Relaxed structures: Rb6OSe2

In Rb6OSe2, every Rb atom was replaced by Cs or Tl. Each began in the structure of Rb6OSe2, and the atoms and the lattice relaxed within its symmetry.

Rb6OSe2 (P-3m1), unstable to distortion according to a learned potential, relaxed in PBEsol (VASP):
{"group": "P-3m1", "cell": {"a": 7.601, "c": 5.787}, "sites": [["O", "1a", 0, 0, 0], ["Rb", "6i", 0.1762, 0.3523, 0.768], ["Se", "2d", "1/3", "2/3", 0.2527]]}

Rb6OSe2 (P-3m1), unstable to distortion according to a learned potential, relaxed in r2SCAN (VASP):
{"group": "P-3m1", "cell": {"a": 7.676, "c": 5.84}, "sites": [["O", "1a", 0, 0, 0], ["Rb", "6i", 0.1761, 0.3522, 0.7677], ["Se", "2d", "1/3", "2/3", 0.2542]]}

Cs6OSe2 (P-3m1), unstable to distortion according to a learned potential, relaxed in HSE06 (VASP):
{"group": "P-3m1", "cell": {"a": 8.082, "c": 6.25}, "sites": [["Cs", "6i", 0.1744, 0.3488, 0.7666], ["O", "1a", 0, 0, 0], ["Se", "2d", "1/3", "2/3", 0.2379]]}

Cs6OSe2 (P-3m1), unstable to distortion according to a learned potential, relaxed in PBEsol (VASP):
{"group": "P-3m1", "cell": {"a": 7.919, "c": 6.126}, "sites": [["Cs", "6i", 0.1752, 0.3505, 0.7639], ["O", "1a", 0, 0, 0], ["Se", "2d", "1/3", "2/3", 0.2357]]}

Tl6OSe2 (P-3m1), unstable to distortion according to a learned potential, relaxed in PBEsol (VASP):
{"group": "P-3m1", "cell": {"a": 6.775, "c": 5.929}, "sites": [["O", "1a", 0, 0, 0], ["Se", "2d", "1/3", "2/3", 0.1574], ["Tl", "6i", 0.1702, 0.3404, 0.7467]]}

Tl6OSe2 (P-3m1), unstable to distortion according to a learned potential, relaxed in r2SCAN (VASP):
{"group": "P-3m1", "cell": {"a": 6.893, "c": 6.189}, "sites": [["O", "1a", 0, 0, 0], ["Se", "2d", "1/3", "2/3", 0.1424], ["Tl", "6i", 0.1686, 0.3372, 0.7543]]}

Cs6OSe2 (P-3m1), held on the lattice of Rb6OSe2, relaxed in HSE06 (VASP):
{"group": "P-3m1", "cell": {"a": 7.727, "c": 5.855}, "sites": [["Cs", "6i", 0.1756, 0.3513, 0.756], ["O", "1a", 0, 0, 0], ["Se", "2d", "1/3", "2/3", 0.2383]]}

Cs6OSe2 (P-3m1), held on the lattice of Rb6OSe2, relaxed in PBEsol (VASP):
{"group": "P-3m1", "cell": {"a": 7.601, "c": 5.787}, "sites": [["Cs", "6i", 0.1761, 0.3523, 0.7538], ["O", "1a", 0, 0, 0], ["Se", "2d", "1/3", "2/3", 0.2348]]}

Cs6OSe2 (P-3m1), held on the lattice of Rb6OSe2, relaxed in r2SCAN (VASP):
{"group": "P-3m1", "cell": {"a": 7.676, "c": 5.84}, "sites": [["Cs", "6i", 0.1757, 0.3513, 0.753], ["O", "1a", 0, 0, 0], ["Se", "2d", "1/3", "2/3", 0.2361]]}
